Relaxed structures from a DFT study of Hf(OtBu)4 adsorbed on bare Cu(111)

They can include metastable forms and reference structures, such as a clean host or a free molecule. Learned potentials proposed many of the starting structures, and made any amorphous part.

A slab (C16Cu108H36HfO4), relaxed in vdW-DF2 with the first 54 atoms held:
165
Lattice="13.7917 0 0 -6.8958 11.9439 0 0 0 31.629" pbc="T T F"
Cu 3.065 0 5.271
Cu 7.662 0 5.271
Cu 12.259 0 5.271
Cu 0.766 1.327 5.271
Cu 5.363 1.327 5.271
Cu 9.961 1.327 5.271
Cu -1.533 2.655 5.271
Cu 3.065 2.655 5.271
Cu 7.662 2.655 5.271
Cu 0.767 3.981 5.271
Cu 5.363 3.981 5.271
Cu 9.961 3.981 5.271
Cu -1.533 5.308 5.271
Cu 3.065 5.308 5.271
Cu 7.662 5.308 5.271
Cu -3.831 6.636 5.271
Cu 0.766 6.636 5.271
Cu 5.363 6.636 5.271
Cu -1.533 7.963 5.271
Cu 3.065 7.963 5.271
Cu 7.662 7.963 5.271
Cu -3.831 9.289 5.271
Cu 0.767 9.289 5.271
Cu 5.363 9.289 5.271
Cu -6.13 10.617 5.271
Cu -1.533 10.617 5.271
Cu 3.065 10.617 5.271
Cu 1.533 0 7.439
Cu 6.13 0 7.439
Cu 10.726 0 7.439
Cu -0.766 1.327 7.439
Cu 3.831 1.327 7.439
Cu 8.428 1.327 7.439
Cu 1.533 2.655 7.439
Cu 6.13 2.655 7.439
Cu 10.726 2.655 7.439
Cu -0.766 3.981 7.439
Cu 3.831 3.981 7.439
Cu 8.428 3.981 7.439
Cu -3.065 5.308 7.439
Cu 1.533 5.308 7.439
Cu 6.13 5.308 7.439
Cu -0.767 6.636 7.439
Cu 3.831 6.636 7.439
Cu 8.428 6.636 7.439
Cu -3.065 7.963 7.439
Cu 1.533 7.963 7.439
Cu 6.13 7.963 7.439
Cu -5.363 9.289 7.439
Cu -0.767 9.289 7.439
Cu 3.831 9.289 7.439
Cu -3.065 10.617 7.439
Cu 1.533 10.617 7.439
Cu 6.13 10.617 7.439
Cu 2.276 1.3 9.581
Cu 6.876 1.308 9.58
Cu 11.481 1.293 9.583
Cu -0.019 2.624 9.59
Cu 4.577 2.638 9.583
Cu 9.175 2.633 9.586
Cu 11.472 3.947 9.585
Cu 2.278 3.95 9.584
Cu 6.877 3.958 9.59
Cu -0.021 5.273 9.58
Cu 4.584 5.29 9.58
Cu 9.172 5.283 9.581
Cu -2.325 6.602 9.577
Cu 2.287 6.601 9.567
Cu 6.895 6.623 9.589
Cu -0.018 7.933 9.564
Cu 4.615 7.965 9.64
Cu 9.184 7.96 9.639
Cu -2.362 9.261 9.627
Cu 2.292 9.263 9.56
Cu 6.867 9.261 9.625
Cu -4.609 10.565 9.634
Cu -0.017 10.594 9.562
Cu 4.613 10.563 9.634
Cu -2.323 11.925 9.575
Cu 2.289 11.926 9.569
Cu 6.895 11.904 9.589
Cu 0.744 1.285 11.749
Cu 5.341 1.306 11.733
Cu 9.936 1.298 11.736
Cu -1.556 5.254 11.739
Cu 3.041 5.257 11.731
Cu 7.64 5.272 11.75
Cu 0.741 6.582 11.721
Cu 5.352 6.565 11.726
Cu 9.934 6.569 11.727
Cu -1.549 7.905 11.678
Cu 3.026 7.913 11.674
Cu 0.738 9.25 11.69
Cu -1.546 10.596 11.672
Cu 3.028 10.586 11.676
Cu -3.86 11.935 11.721
Cu 0.744 11.918 11.72
Cu 5.349 11.934 11.73
Cu 3.037 2.621 11.754
Cu 7.638 2.62 11.755
Cu 12.235 2.619 11.756
Cu 0.742 3.937 11.754
Cu 5.341 3.939 11.756
Cu 9.934 3.936 11.756
Cu 7.636 7.932 11.789
Cu 7.633 10.569 11.786
Cu -3.861 9.256 12.085
Cu 5.345 9.25 12.086
H 3.079 7.969 13.974
H -1.545 8.105 13.977
H 3.035 10.437 13.972
H -1.59 10.573 13.965
O -4.04 9.294 14.28
O 5.527 9.25 14.283
Hf 7.639 9.276 14.645
H -0.623 1.079 14.786
H 1.996 1.129 14.79
H 6.383 5.484 14.809
H 9.002 5.531 14.796
H 4.172 7.059 15.023
H -2.603 7.16 15.03
C 3.544 7.948 14.965
C -2.009 8.071 14.968
C 3.495 10.474 14.964
C -2.054 10.598 14.956
H 4.086 11.387 15.027
H -2.679 11.488 15.012
C 4.366 9.227 15.212
C -2.878 9.321 15.209
O 7.659 7.634 15.701
H 2.738 7.861 15.7
H -1.201 8.018 15.703
H 2.683 10.527 15.697
H -1.246 10.684 15.69
O -6.17 10.923 15.693
C -0.576 1.029 15.877
C 1.949 1.077 15.88
C 6.434 5.539 15.9
C 8.958 5.583 15.887
H 12.322 0.522 16.243
H 2.86 0.603 16.247
H 9.854 6.088 16.249
C 0.701 0.288 16.328
H -0.579 2.05 16.269
H 1.914 2.097 16.272
H 6.47 4.519 16.293
H 8.96 4.562 16.28
H 5.525 6.015 16.269
C 7.685 6.327 16.341
C 4.855 9.238 16.68
C -3.367 9.32 16.677
H -3.951 8.428 16.895
H 5.471 8.366 16.894
H 5.437 10.133 16.892
H -3.98 10.195 16.885
H -2.503 9.338 17.347
H 3.992 9.222 17.351
C 0.702 0.089 17.86
C 7.689 6.532 17.871
H 6.794 7.068 18.193
H 8.564 7.105 18.182
H -5.296 11.501 18.18
H 6.726 11.458 18.176
H 0.678 1.057 18.367
H 7.713 5.565 18.382

The free adsorbate (C16H36HfO4), relaxed in rev-vdW-DF2:
57
C16H36HfO4
Hf 0.015 0.044 -0.032
C -1.838 3.557 -1.05
C -2.168 2.123 -1.475
C -2.024 1.961 -2.991
C -3.579 1.735 -1.021
O -1.246 1.252 -0.846
H -2.529 4.277 -1.513
H -1.913 3.654 0.043
H -0.812 3.814 -1.351
H -0.999 2.209 -3.302
H -2.722 2.62 -3.528
H -2.232 0.921 -3.281
H -3.794 0.695 -1.305
H -4.336 2.387 -1.48
H -3.66 1.82 0.073
C 3.231 -1.371 -2.085
C 1.745 -1.628 -2.352
C 1.413 -3.114 -2.183
C 1.353 -1.141 -3.75
O 0.99 -0.895 -1.404
H 3.494 -1.695 -1.067
H 3.862 -1.919 -2.8
H 3.451 -0.298 -2.173
H 1.972 -3.728 -2.904
H 1.671 -3.445 -1.166
H 0.338 -3.282 -2.339
H 0.278 -1.299 -3.918
H 1.565 -0.066 -3.849
H 1.912 -1.681 -4.529
C 3.543 1.368 1.625
C 2.093 1.71 1.982
C 1.758 1.233 3.398
C 1.842 3.215 1.844
O 1.244 1.034 1.073
H 4.248 1.873 2.302
H 3.704 0.283 1.697
H 3.762 1.682 0.594
H 1.905 0.145 3.475
H 0.707 1.457 3.634
H 2.397 1.727 4.145
H 2.48 3.788 2.533
H 2.054 3.541 0.816
H 0.79 3.444 2.07
C -3.11 -1.696 1.915
C -1.658 -2.175 1.821
C -1.579 -3.529 1.111
C -1.023 -2.254 3.213
O -0.929 -1.231 1.057
H -3.722 -2.399 2.499
H -3.153 -0.709 2.399
H -3.545 -1.606 0.909
H -2.128 -4.302 1.669
H -0.53 -3.845 1.015
H -2.01 -3.453 0.102
H -1.556 -2.974 3.85
H -1.052 -1.267 3.698
H 0.028 -2.569 3.131

The free adsorbate (C16H36HfO4), relaxed in vdW-DF2:
57
C16H36HfO4
Hf 0.027 -0.159 0.005
C -1.678 3.487 -1.094
C -2.117 2.042 -1.412
C -1.985 1.746 -2.921
C -3.557 1.783 -0.922
O -1.241 1.148 -0.7
H -2.318 4.211 -1.605
H -1.735 3.67 -0.019
H -0.646 3.647 -1.415
H -0.952 1.894 -3.245
H -2.632 2.404 -3.506
H -2.264 0.71 -3.127
H -3.839 0.746 -1.118
H -4.267 2.439 -1.431
H -3.626 1.961 0.153
C 3.26 -1.109 -2.159
C 1.822 -1.553 -2.5
C 1.708 -3.092 -2.51
C 1.37 -0.959 -3.851
O 0.94 -1.052 -1.48
H 3.556 -1.505 -1.184
H 3.969 -1.467 -2.91
H 3.318 -0.019 -2.118
H 2.357 -3.529 -3.273
H 1.996 -3.496 -1.537
H 0.678 -3.391 -2.715
H 0.337 -1.245 -4.061
H 1.425 0.131 -3.821
H 2.003 -1.317 -4.667
C 3.615 1.439 1.559
C 2.137 1.615 1.968
C 1.912 1.162 3.426
C 1.68 3.075 1.767
O 1.341 0.774 1.114
H 4.269 2.057 2.179
H 3.913 0.394 1.671
H 3.752 1.726 0.514
H 2.201 0.115 3.543
H 0.857 1.259 3.692
H 2.503 1.766 4.119
H 2.259 3.756 2.396
H 1.811 3.37 0.723
H 0.623 3.179 2.023
C -3.226 -1.581 1.861
C -1.823 -2.219 1.948
C -1.852 -3.68 1.452
C -1.27 -2.136 3.386
O -0.937 -1.478 1.088
H -3.939 -2.117 2.493
H -3.188 -0.539 2.186
H -3.588 -1.607 0.831
H -2.512 -4.29 2.074
H -0.848 -4.108 1.486
H -2.209 -3.72 0.421
H -1.907 -2.688 4.083
H -1.22 -1.095 3.712
H -0.263 -2.558 3.427
